Relaxed structures from a DFT study of the Cu adatom on Al/Cu-terminated C2/m CuAl(20-1)

They can include metastable forms and reference structures, such as a clean host or a free molecule. Learned potentials proposed many of the starting structures, and made any amorphous part.

A slab (Al40Cu36), relaxed in r2SCAN with the first 35 atoms held:
76
Lattice="10.164 -5.9908 0 10.164 5.9908 0 0 0 23" pbc="T T F"
Cu 4.066 -1.916 6.5
Cu 8.131 -1.916 6.5
Cu 12.197 -1.916 6.5
Cu 16.262 -1.916 6.5
Cu 10.164 4.075 6.5
Al 6.098 -3.4 6.697
Al 10.164 -3.4 6.697
Al 14.23 -3.4 6.697
Al 8.131 2.591 6.697
Al 12.197 2.591 6.697
Al 2.033 -0.389 7.206
Al 6.098 -0.389 7.206
Al 10.164 -0.389 7.206
Al 14.23 -0.389 7.206
Al 18.295 -0.389 7.206
Cu 8.131 -3.924 8.049
Cu 12.197 -3.924 8.049
Cu 6.098 2.066 8.049
Cu 10.164 2.066 8.049
Cu 14.23 2.066 8.049
Al 4.066 -1.469 8.891
Al 8.131 -1.469 8.891
Al 12.197 -1.469 8.891
Al 16.262 -1.469 8.891
Al 10.164 4.522 8.891
Al 10.164 -4.449 9.4
Al 4.066 1.542 9.4
Al 8.131 1.542 9.4
Al 12.197 1.542 9.4
Al 16.262 1.542 9.4
Cu 2.033 0.058 9.597
Cu 6.098 0.058 9.597
Cu 10.164 0.058 9.597
Cu 14.23 0.058 9.597
Cu 18.295 0.058 9.597
Cu 8.124 -3.454 10.531
Cu 12.197 -3.396 10.545
Cu 6.105 2.537 10.531
Cu 10.161 2.542 10.549
Cu 14.232 2.542 10.549
Al 6.111 -1.973 10.947
Al 8.118 4.018 10.947
Al 10.158 -1.994 11.014
Al 14.235 -1.994 11.014
Al 12.197 4.014 10.96
Cu 8.128 -0.411 11.142
Cu 12.197 -0.425 11.135
Cu 16.265 -0.411 11.142
Cu 4.087 -0.445 11.154
Cu 10.143 5.546 11.154
Al 2.033 0.607 12
Al 6.068 0.646 12.221
Al 10.163 0.628 12.214
Al 14.231 0.628 12.213
Al 18.326 0.646 12.222
Cu 8.126 2.024 12.388
Cu 12.197 2.017 12.392
Cu 16.267 2.024 12.388
Cu 10.201 -3.951 12.645
Cu 4.029 2.04 12.645
Al 8.131 -2.641 12.946
Al 6.099 3.35 12.946
Al 10.17 3.345 12.95
Al 14.224 3.345 12.95
Al 12.197 -2.619 13.034
Cu 6.101 -1.479 13.508
Cu 8.129 4.511 13.508
Cu 12.197 4.554 13.535
Cu 10.149 -1.435 13.561
Cu 14.245 -1.435 13.561
Al 8.109 -0.081 13.813
Al 12.197 -0.056 13.834
Al 16.284 -0.08 13.813
Al 4.098 -0.117 13.912
Al 10.132 5.873 13.912
Cu 2.033 1.141 14.268

A slab (Al40Cu36), relaxed in r2SCAN with the first 35 atoms held:
76
Lattice="10.164 -5.9908 0 10.164 5.9908 0 0 0 23" pbc="T T F"
Cu 4.066 -1.916 6.5
Cu 8.131 -1.916 6.5
Cu 12.197 -1.916 6.5
Cu 16.262 -1.916 6.5
Cu 10.164 4.075 6.5
Al 6.098 -3.4 6.697
Al 10.164 -3.4 6.697
Al 14.23 -3.4 6.697
Al 8.131 2.591 6.697
Al 12.197 2.591 6.697
Al 2.033 -0.389 7.206
Al 6.098 -0.389 7.206
Al 10.164 -0.389 7.206
Al 14.23 -0.389 7.206
Al 18.295 -0.389 7.206
Cu 8.131 -3.924 8.049
Cu 12.197 -3.924 8.049
Cu 6.098 2.066 8.049
Cu 10.164 2.066 8.049
Cu 14.23 2.066 8.049
Al 4.066 -1.469 8.891
Al 8.131 -1.469 8.891
Al 12.197 -1.469 8.891
Al 16.262 -1.469 8.891
Al 10.164 4.522 8.891
Al 10.164 -4.449 9.4
Al 4.066 1.542 9.4
Al 8.131 1.542 9.4
Al 12.197 1.542 9.4
Al 16.262 1.542 9.4
Cu 2.033 0.058 9.597
Cu 6.098 0.058 9.597
Cu 10.164 0.058 9.597
Cu 14.23 0.058 9.597
Cu 18.295 0.058 9.597
Cu 8.126 -3.448 10.528
Cu 12.197 -3.445 10.486
Cu 6.103 2.543 10.528
Cu 10.156 2.531 10.549
Cu 14.238 2.531 10.549
Al 12.197 4 10.923
Al 6.105 -1.971 10.953
Al 10.193 -1.993 11.039
Al 14.201 -1.993 11.039
Al 8.125 4.02 10.953
Cu 8.129 -0.424 11.142
Cu 12.197 -0.375 11.111
Cu 16.264 -0.424 11.142
Cu 4.082 -0.445 11.151
Cu 10.148 5.546 11.151
Al 2.033 0.601 12.042
Al 6.051 0.647 12.241
Al 10.158 0.608 12.229
Al 14.235 0.608 12.229
Al 18.342 0.647 12.241
Cu 8.124 2.011 12.375
Cu 12.197 1.994 12.366
Cu 16.269 2.012 12.375
Cu 10.222 -3.956 12.62
Cu 4.008 2.034 12.62
Cu 12.197 -2.482 12.756
Al 8.125 -2.65 12.938
Al 6.105 3.341 12.938
Al 10.163 3.326 12.951
Al 14.231 3.326 12.951
Cu 12.197 4.494 13.437
Cu 6.083 -1.469 13.52
Cu 8.146 4.522 13.52
Cu 10.148 -1.486 13.589
Cu 14.245 -1.486 13.589
Al 12.197 -0.167 13.774
Al 8.118 -0.105 13.807
Al 16.275 -0.104 13.807
Al 4.027 -0.106 13.919
Al 10.203 5.884 13.919
Al 12.197 -4.312 14.49

A slab (Al40Cu36), relaxed in r2SCAN with the first 35 atoms held:
76
Lattice="10.164 -5.9908 0 10.164 5.9908 0 0 0 23" pbc="T T F"
Cu 4.066 -1.916 6.5
Cu 8.131 -1.916 6.5
Cu 12.197 -1.916 6.5
Cu 16.262 -1.916 6.5
Cu 10.164 4.075 6.5
Al 6.098 -3.4 6.697
Al 10.164 -3.4 6.697
Al 14.23 -3.4 6.697
Al 8.131 2.591 6.697
Al 12.197 2.591 6.697
Al 2.033 -0.389 7.206
Al 6.098 -0.389 7.206
Al 10.164 -0.389 7.206
Al 14.23 -0.389 7.206
Al 18.295 -0.389 7.206
Cu 8.131 -3.924 8.049
Cu 12.197 -3.924 8.049
Cu 6.098 2.066 8.049
Cu 10.164 2.066 8.049
Cu 14.23 2.066 8.049
Al 4.066 -1.469 8.891
Al 8.131 -1.469 8.891
Al 12.197 -1.469 8.891
Al 16.262 -1.469 8.891
Al 10.164 4.522 8.891
Al 10.164 -4.449 9.4
Al 4.066 1.542 9.4
Al 8.131 1.542 9.4
Al 12.197 1.542 9.4
Al 16.262 1.542 9.4
Cu 2.033 0.058 9.597
Cu 6.098 0.058 9.597
Cu 10.164 0.058 9.597
Cu 14.23 0.058 9.597
Cu 18.295 0.058 9.597
Cu 12.214 -3.484 10.509
Cu 8.116 -3.435 10.531
Cu 6.093 2.538 10.527
Cu 14.232 2.514 10.537
Cu 10.166 2.551 10.571
Al 6.08 -1.978 10.947
Al 8.115 4.006 10.947
Al 12.225 4.008 10.95
Al 14.189 -1.977 11
Al 10.21 -1.908 11.027
Cu 4.04 -0.394 11.14
Cu 8.132 -0.437 11.145
Cu 12.207 -0.367 11.121
Cu 16.256 -0.426 11.135
Cu 10.184 5.485 11.179
Cu 10.13 -4.087 11.973
Al 6.093 0.613 12.192
Al 14.245 0.613 12.232
Al 18.294 0.576 12.237
Al 10.161 0.6 12.255
Al 2.018 0.684 12.326
Cu 4.065 1.997 12.394
Cu 8.131 2.001 12.378
Cu 12.204 1.993 12.395
Cu 16.289 2.007 12.41
Cu 12.118 -2.588 12.788
Al 6.089 3.293 12.941
Al 14.243 3.305 12.949
Al 8.197 -2.68 12.956
Al 10.17 3.289 12.996
Cu 6.122 -1.509 13.489
Cu 14.22 -1.537 13.509
Cu 8.119 4.462 13.516
Cu 12.21 4.491 13.467
Cu 10.14 -1.433 13.736
Al 12.22 -0.198 13.753
Al 16.251 -0.152 13.819
Al 4.088 -0.136 13.804
Al 8.099 -0.091 13.827
Al 10.146 5.792 13.985
Al 10.517 -3.707 14.435

A slab (Al40Cu36), relaxed in r2SCAN with the first 35 atoms held:
76
Lattice="10.164 -5.9908 0 10.164 5.9908 0 0 0 23" pbc="T T F"
Cu 4.066 -1.916 6.5
Cu 8.131 -1.916 6.5
Cu 12.197 -1.916 6.5
Cu 16.262 -1.916 6.5
Cu 10.164 4.075 6.5
Al 6.098 -3.4 6.697
Al 10.164 -3.4 6.697
Al 14.23 -3.4 6.697
Al 8.131 2.591 6.697
Al 12.197 2.591 6.697
Al 2.033 -0.389 7.206
Al 6.098 -0.389 7.206
Al 10.164 -0.389 7.206
Al 14.23 -0.389 7.206
Al 18.295 -0.389 7.206
Cu 8.131 -3.924 8.049
Cu 12.197 -3.924 8.049
Cu 6.098 2.066 8.049
Cu 10.164 2.066 8.049
Cu 14.23 2.066 8.049
Al 4.066 -1.469 8.891
Al 8.131 -1.469 8.891
Al 12.197 -1.469 8.891
Al 16.262 -1.469 8.891
Al 10.164 4.522 8.891
Al 10.164 -4.449 9.4
Al 4.066 1.542 9.4
Al 8.131 1.542 9.4
Al 12.197 1.542 9.4
Al 16.262 1.542 9.4
Cu 2.033 0.058 9.597
Cu 6.098 0.058 9.597
Cu 10.164 0.058 9.597
Cu 14.23 0.058 9.597
Cu 18.295 0.058 9.597
Cu 8.133 -3.46 10.527
Cu 6.1 2.512 10.543
Cu 12.193 -3.44 10.601
Cu 10.166 2.532 10.553
Cu 14.232 2.538 10.578
Al 8.118 4.007 10.938
Al 6.113 -1.976 10.961
Al 10.182 -1.96 10.985
Al 14.205 -1.962 10.979
Al 12.198 4.012 10.977
Cu 4.09 -0.435 11.078
Cu 8.12 -0.41 11.139
Cu 12.194 -0.374 11.107
Cu 16.256 -0.42 11.139
Cu 10.148 5.554 11.14
Al 2.059 0.538 12.125
Al 10.157 0.617 12.223
Al 14.225 0.623 12.228
Al 18.295 0.611 12.209
Al 6.055 0.596 12.298
Cu 10.19 -4.005 12.35
Cu 4.041 2.03 12.364
Cu 8.121 2.002 12.376
Cu 12.192 2.011 12.414
Cu 16.255 2.008 12.396
Al 8.147 -2.692 12.937
Al 6.092 3.321 12.934
Al 10.16 3.336 12.946
Al 14.212 3.351 13.006
Al 12.188 -2.868 13.321
Cu 6.132 -1.548 13.52
Cu 10.166 -1.499 13.5
Cu 14.222 -1.497 13.492
Cu 8.121 4.497 13.504
Cu 4.06 -0.217 13.555
Cu 12.164 4.493 13.647
Al 12.192 -0.165 13.768
Al 8.124 -0.136 13.806
Al 16.26 -0.119 13.808
Al 10.123 5.905 13.887
Al 2.266 0.856 14.832

A slab (Al40Cu36), relaxed in r2SCAN with the first 35 atoms held:
76
Lattice="10.164 -5.9908 0 10.164 5.9908 0 0 0 23" pbc="T T F"
Cu 4.066 -1.916 6.5
Cu 8.131 -1.916 6.5
Cu 12.197 -1.916 6.5
Cu 16.262 -1.916 6.5
Cu 10.164 4.075 6.5
Al 6.098 -3.4 6.697
Al 10.164 -3.4 6.697
Al 14.23 -3.4 6.697
Al 8.131 2.591 6.697
Al 12.197 2.591 6.697
Al 2.033 -0.389 7.206
Al 6.098 -0.389 7.206
Al 10.164 -0.389 7.206
Al 14.23 -0.389 7.206
Al 18.295 -0.389 7.206
Cu 8.131 -3.924 8.049
Cu 12.197 -3.924 8.049
Cu 6.098 2.066 8.049
Cu 10.164 2.066 8.049
Cu 14.23 2.066 8.049
Al 4.066 -1.469 8.891
Al 8.131 -1.469 8.891
Al 12.197 -1.469 8.891
Al 16.262 -1.469 8.891
Al 10.164 4.522 8.891
Al 10.164 -4.449 9.4
Al 4.066 1.542 9.4
Al 8.131 1.542 9.4
Al 12.197 1.542 9.4
Al 16.262 1.542 9.4
Cu 2.033 0.058 9.597
Cu 6.098 0.058 9.597
Cu 10.164 0.058 9.597
Cu 14.23 0.058 9.597
Cu 18.295 0.058 9.597
Cu 8.135 -3.465 10.535
Cu 10.16 2.526 10.535
Cu 12.179 -3.446 10.559
Cu 6.115 2.544 10.559
Cu 14.229 2.552 10.563
Al 6.126 -1.981 10.949
Al 12.169 4.01 10.948
Al 10.158 -1.975 10.962
Al 14.229 -1.907 10.988
Al 8.138 4.016 10.962
Cu 8.128 -0.406 11.13
Cu 12.19 -0.411 11.148
Cu 16.269 -0.411 11.148
Cu 10.167 5.584 11.13
Cu 4.066 -0.507 11.179
Cu 4.065 1.895 11.951
Al 10.147 0.623 12.215
Al 14.23 0.621 12.241
Al 18.313 0.623 12.215
Al 2.036 0.579 12.252
Al 6.095 0.579 12.252
Cu 10.198 -3.975 12.432
Cu 8.097 2.016 12.432
Cu 12.188 2.013 12.39
Cu 16.271 2.013 12.39
Al 8.149 -2.677 12.948
Al 10.146 3.313 12.948
Al 12.267 -2.673 12.99
Al 6.028 3.318 12.99
Al 14.23 3.324 12.974
Cu 6.111 -1.521 13.516
Cu 10.188 -1.495 13.5
Cu 8.108 4.496 13.499
Cu 12.184 4.47 13.516
Cu 14.23 -1.389 13.688
Al 8.138 -0.13 13.822
Al 12.17 -0.072 13.828
Al 16.29 -0.072 13.829
Al 10.157 5.86 13.822
Al 4.065 -0.162 14.014
Cu 4.068 2.232 14.299

A slab (Al40Cu36), relaxed in r2SCAN with the first 35 atoms held:
76
Lattice="10.164 -5.9908 0 10.164 5.9908 0 0 0 23" pbc="T T F"
Cu 4.066 -1.916 6.5
Cu 8.131 -1.916 6.5
Cu 12.197 -1.916 6.5
Cu 16.262 -1.916 6.5
Cu 10.164 4.075 6.5
Al 6.098 -3.4 6.697
Al 10.164 -3.4 6.697
Al 14.23 -3.4 6.697
Al 8.131 2.591 6.697
Al 12.197 2.591 6.697
Al 2.033 -0.389 7.206
Al 6.098 -0.389 7.206
Al 10.164 -0.389 7.206
Al 14.23 -0.389 7.206
Al 18.295 -0.389 7.206
Cu 8.131 -3.924 8.049
Cu 12.197 -3.924 8.049
Cu 6.098 2.066 8.049
Cu 10.164 2.066 8.049
Cu 14.23 2.066 8.049
Al 4.066 -1.469 8.891
Al 8.131 -1.469 8.891
Al 12.197 -1.469 8.891
Al 16.262 -1.469 8.891
Al 10.164 4.522 8.891
Al 10.164 -4.449 9.4
Al 4.066 1.542 9.4
Al 8.131 1.542 9.4
Al 12.197 1.542 9.4
Al 16.262 1.542 9.4
Cu 2.033 0.058 9.597
Cu 6.098 0.058 9.597
Cu 10.164 0.058 9.597
Cu 14.23 0.058 9.597
Cu 18.295 0.058 9.597
Cu 8.131 -3.465 10.536
Cu 12.196 -3.451 10.537
Cu 6.109 2.526 10.527
Cu 10.147 2.495 10.562
Cu 14.244 2.502 10.551
Al 6.101 -1.989 10.939
Al 14.25 -1.928 10.945
Al 8.128 3.992 10.935
Al 12.19 4.01 10.871
Al 10.137 -1.93 10.968
Cu 8.157 -0.398 11.132
Cu 16.242 -0.403 11.131
Cu 4.034 -0.45 11.19
Cu 12.197 -0.38 11.157
Cu 10.187 5.547 11.168
Cu 4.124 1.952 12.089
Cu 10.127 -4.031 12.166
Al 6.113 0.544 12.206
Al 18.279 0.551 12.202
Cu 12.189 2.005 12.186
Al 2.031 0.662 12.328
Cu 8.162 1.942 12.343
Cu 16.228 1.956 12.331
Al 10.266 0.496 12.421
Al 14.14 0.544 12.376
Al 12.184 -2.407 12.808
Al 8.085 -2.779 12.974
Al 6.118 3.196 12.978
Al 10.172 3.233 12.989
Al 14.211 3.271 12.966
Cu 12.186 4.447 13.366
Cu 6.078 -1.534 13.515
Cu 8.122 4.435 13.492
Cu 14.318 -1.611 13.557
Cu 10.053 -1.678 13.663
Al 8.128 -0.178 13.807
Al 16.255 -0.172 13.795
Al 10.133 5.788 13.938
Al 4.057 -0.149 13.975
Cu 13.42 -3.859 14.344
Al 10.914 -3.845 14.681

A slab (Al40Cu36), relaxed in r2SCAN with the first 35 atoms held:
76
Lattice="10.164 -5.9908 0 10.164 5.9908 0 0 0 23" pbc="T T F"
Cu 4.066 -1.916 6.5
Cu 8.131 -1.916 6.5
Cu 12.197 -1.916 6.5
Cu 16.262 -1.916 6.5
Cu 10.164 4.075 6.5
Al 6.098 -3.4 6.697
Al 10.164 -3.4 6.697
Al 14.23 -3.4 6.697
Al 8.131 2.591 6.697
Al 12.197 2.591 6.697
Al 2.033 -0.389 7.206
Al 6.098 -0.389 7.206
Al 10.164 -0.389 7.206
Al 14.23 -0.389 7.206
Al 18.295 -0.389 7.206
Cu 8.131 -3.924 8.049
Cu 12.197 -3.924 8.049
Cu 6.098 2.066 8.049
Cu 10.164 2.066 8.049
Cu 14.23 2.066 8.049
Al 4.066 -1.469 8.891
Al 8.131 -1.469 8.891
Al 12.197 -1.469 8.891
Al 16.262 -1.469 8.891
Al 10.164 4.522 8.891
Al 10.164 -4.449 9.4
Al 4.066 1.542 9.4
Al 8.131 1.542 9.4
Al 12.197 1.542 9.4
Al 16.262 1.542 9.4
Cu 2.033 0.058 9.597
Cu 6.098 0.058 9.597
Cu 10.164 0.058 9.597
Cu 14.23 0.058 9.597
Cu 18.295 0.058 9.597
Cu 12.198 -3.443 10.537
Cu 6.097 2.547 10.537
Cu 14.229 2.529 10.522
Cu 8.135 -3.464 10.552
Cu 10.16 2.527 10.552
Al 14.229 -1.945 10.946
Al 6.119 -1.965 10.959
Al 10.163 -1.968 10.965
Al 8.132 4.022 10.965
Al 12.176 4.026 10.959
Cu 8.142 -0.408 11.133
Cu 12.189 -0.412 11.129
Cu 16.27 -0.412 11.129
Cu 10.153 5.583 11.133
Cu 4.066 -0.457 11.219
Al 2.012 0.637 12.186
Al 6.119 0.637 12.186
Al 10.157 0.621 12.235
Al 14.229 0.611 12.206
Al 18.301 0.621 12.234
Cu 4.066 2.06 12.333
Cu 10.152 -3.957 12.438
Cu 8.143 2.034 12.439
Cu 12.188 2 12.363
Cu 16.271 2 12.362
Al 14.229 3.312 12.845
Al 8.102 -2.633 12.948
Al 12.192 -2.645 12.943
Al 6.103 3.346 12.942
Al 10.193 3.358 12.948
Cu 10.149 -1.48 13.528
Cu 14.229 -1.474 13.522
Cu 8.146 4.511 13.527
Cu 6.051 -1.444 13.564
Cu 12.244 4.547 13.563
Al 8.113 -0.093 13.827
Al 12.195 -0.105 13.816
Al 16.264 -0.105 13.816
Al 10.181 5.898 13.827
Al 4.066 0.183 13.868
Cu 4.064 -1.8 15.056

A slab (Al40Cu36), relaxed in r2SCAN with the first 35 atoms held:
76
Lattice="10.164 -5.9908 0 10.164 5.9908 0 0 0 23" pbc="T T F"
Cu 4.066 -1.916 6.5
Cu 8.131 -1.916 6.5
Cu 12.197 -1.916 6.5
Cu 16.262 -1.916 6.5
Cu 10.164 4.075 6.5
Al 6.098 -3.4 6.697
Al 10.164 -3.4 6.697
Al 14.23 -3.4 6.697
Al 8.131 2.591 6.697
Al 12.197 2.591 6.697
Al 2.033 -0.389 7.206
Al 6.098 -0.389 7.206
Al 10.164 -0.389 7.206
Al 14.23 -0.389 7.206
Al 18.295 -0.389 7.206
Cu 8.131 -3.924 8.049
Cu 12.197 -3.924 8.049
Cu 6.098 2.066 8.049
Cu 10.164 2.066 8.049
Cu 14.23 2.066 8.049
Al 4.066 -1.469 8.891
Al 8.131 -1.469 8.891
Al 12.197 -1.469 8.891
Al 16.262 -1.469 8.891
Al 10.164 4.522 8.891
Al 10.164 -4.449 9.4
Al 4.066 1.542 9.4
Al 8.131 1.542 9.4
Al 12.197 1.542 9.4
Al 16.262 1.542 9.4
Cu 2.033 0.058 9.597
Cu 6.098 0.058 9.597
Cu 10.164 0.058 9.597
Cu 14.23 0.058 9.597
Cu 18.295 0.058 9.597
Cu 6.095 2.526 10.535
Cu 14.233 2.526 10.536
Cu 8.114 -3.447 10.559
Cu 12.214 -3.447 10.559
Cu 10.164 2.552 10.563
Al 8.104 4.01 10.948
Al 12.224 4.01 10.948
Al 6.092 -1.975 10.962
Al 14.236 -1.975 10.962
Al 10.164 -1.907 10.988
Cu 4.062 -0.406 11.131
Cu 8.124 -0.412 11.148
Cu 12.204 -0.411 11.148
Cu 16.265 -0.406 11.13
Cu 10.164 5.484 11.178
Cu 10.164 -4.096 11.951
Al 6.081 0.623 12.215
Al 10.164 0.62 12.241
Al 14.247 0.623 12.215
Al 2.029 0.579 12.254
Al 18.299 0.579 12.252
Cu 4.031 2.016 12.432
Cu 8.122 2.012 12.389
Cu 12.205 2.012 12.389
Cu 16.296 2.015 12.431
Al 6.08 3.313 12.948
Al 14.248 3.313 12.948
Al 8.201 -2.673 12.99
Al 12.126 -2.673 12.99
Al 10.164 3.323 12.973
Cu 6.122 -1.495 13.499
Cu 14.206 -1.495 13.5
Cu 8.118 4.47 13.515
Cu 12.209 4.47 13.515
Cu 10.164 -1.389 13.689
Al 4.073 -0.132 13.822
Al 8.104 -0.072 13.828
Al 12.223 -0.072 13.829
Al 16.256 -0.131 13.822
Al 10.163 5.827 14.015
Cu 10.162 -3.761 14.298

A slab (Al40Cu36), relaxed in r2SCAN with the first 35 atoms held:
76
Lattice="10.164 -5.9908 0 10.164 5.9908 0 0 0 23" pbc="T T F"
Cu 4.066 -1.916 6.5
Cu 8.131 -1.916 6.5
Cu 12.197 -1.916 6.5
Cu 16.262 -1.916 6.5
Cu 10.164 4.075 6.5
Al 6.098 -3.4 6.697
Al 10.164 -3.4 6.697
Al 14.23 -3.4 6.697
Al 8.131 2.591 6.697
Al 12.197 2.591 6.697
Al 2.033 -0.389 7.206
Al 6.098 -0.389 7.206
Al 10.164 -0.389 7.206
Al 14.23 -0.389 7.206
Al 18.295 -0.389 7.206
Cu 8.131 -3.924 8.049
Cu 12.197 -3.924 8.049
Cu 6.098 2.066 8.049
Cu 10.164 2.066 8.049
Cu 14.23 2.066 8.049
Al 4.066 -1.469 8.891
Al 8.131 -1.469 8.891
Al 12.197 -1.469 8.891
Al 16.262 -1.469 8.891
Al 10.164 4.522 8.891
Al 10.164 -4.449 9.4
Al 4.066 1.542 9.4
Al 8.131 1.542 9.4
Al 12.197 1.542 9.4
Al 16.262 1.542 9.4
Cu 2.033 0.058 9.597
Cu 6.098 0.058 9.597
Cu 10.164 0.058 9.597
Cu 14.23 0.058 9.597
Cu 18.295 0.058 9.597
Cu 8.128 -3.47 10.524
Cu 12.183 -3.491 10.545
Cu 6.118 2.541 10.529
Cu 10.174 2.529 10.544
Cu 14.216 2.553 10.584
Al 10.168 -1.98 10.931
Al 6.108 -1.988 10.955
Al 14.213 -1.932 10.987
Al 8.16 4.019 10.959
Al 12.172 4.061 11.028
Cu 8.123 -0.426 11.127
Cu 12.192 -0.409 11.134
Cu 16.268 -0.429 11.14
Cu 10.173 5.603 11.107
Cu 4.067 -0.484 11.153
Cu 4.067 1.908 12.026
Al 10.152 0.594 12.201
Al 18.304 0.605 12.213
Cu 10.169 -4.001 12.302
Cu 2.048 0.548 12.284
Al 6.089 0.588 12.262
Al 14.233 0.557 12.259
Cu 8.115 1.985 12.366
Cu 12.199 1.973 12.38
Cu 16.259 1.977 12.379
Al 8.142 -2.704 12.93
Al 6.08 3.325 12.924
Al 12.227 -2.805 12.973
Al 14.239 3.249 13.02
Al 10.139 3.251 12.984
Cu 6.099 -1.53 13.505
Cu 10.182 -1.536 13.468
Cu 12.183 4.362 13.547
Cu 8.147 4.506 13.515
Cu 14.225 -1.523 13.722
Al 10.262 5.851 13.684
Al 3.976 -0.192 13.849
Al 8.141 -0.159 13.803
Al 12.167 -0.163 13.799
Al 16.293 -0.112 13.842
Al 4.154 2.215 14.632
